Relaxed structures: CsTiICl2

A uniaxial stress strained CsTiICl2 along [100]. Positive strain is tensile. Indices refer to the conventional cell of the ordered crystal (P4/mmm). The atoms and the rest of the lattice relaxed, so that the only stress is the imposed one.

CsTiICl2 (P4/mmm), -0.75% uniaxial strain along [100], spin-polarized, relaxed in PBEsol (VASP):
{"group": "Pmmm", "cell": {"a": 5.032, "b": 5.098, "c": 5.689}, "sites": [["Cl", "1d", 0.5, 0, 0.5], ["Cl", "1g", 0, 0.5, 0.5], ["Cs", "1a", 0, 0, 0], ["I", "1f", 0.5, 0.5, 0], ["Ti", "1h", 0.5, 0.5, 0.5]]}

CsTiICl2 (P4/mmm), -1.5% uniaxial strain along [100], spin-polarized, relaxed in PBEsol (VASP):
{"group": "Pmmm", "cell": {"a": 4.994, "b": 5.126, "c": 5.692}, "sites": [["Cl", "1d", 0.5, 0, 0.5], ["Cl", "1g", 0, 0.5, 0.5], ["Cs", "1a", 0, 0, 0], ["I", "1f", 0.5, 0.5, 0], ["Ti", "1h", 0.5, 0.5, 0.5]]}

CsTiICl2 (P4/mmm), -2.25% uniaxial strain along [100], spin-polarized, relaxed in PBEsol (VASP):
{"group": "Pmmm", "cell": {"a": 4.956, "b": 5.154, "c": 5.696}, "sites": [["Cl", "1d", 0.5, 0, 0.5], ["Cl", "1g", 0, 0.5, 0.5], ["Cs", "1a", 0, 0, 0], ["I", "1f", 0.5, 0.5, 0], ["Ti", "1h", 0.5, 0.5, 0.5]]}

CsTiICl2 (P4/mmm), -2.25% uniaxial strain along [100], other dimensions held, spin-polarized, relaxed in PBEsol (VASP):
{"group": "Pmmm", "cell": {"a": 4.956, "b": 5.07, "c": 5.686}, "sites": [["Cl", "1d", 0.5, 0, 0.5], ["Cl", "1g", 0, 0.5, 0.5], ["Cs", "1a", 0, 0, 0], ["I", "1f", 0.5, 0.5, 0], ["Ti", "1h", 0.5, 0.5, 0.5]]}
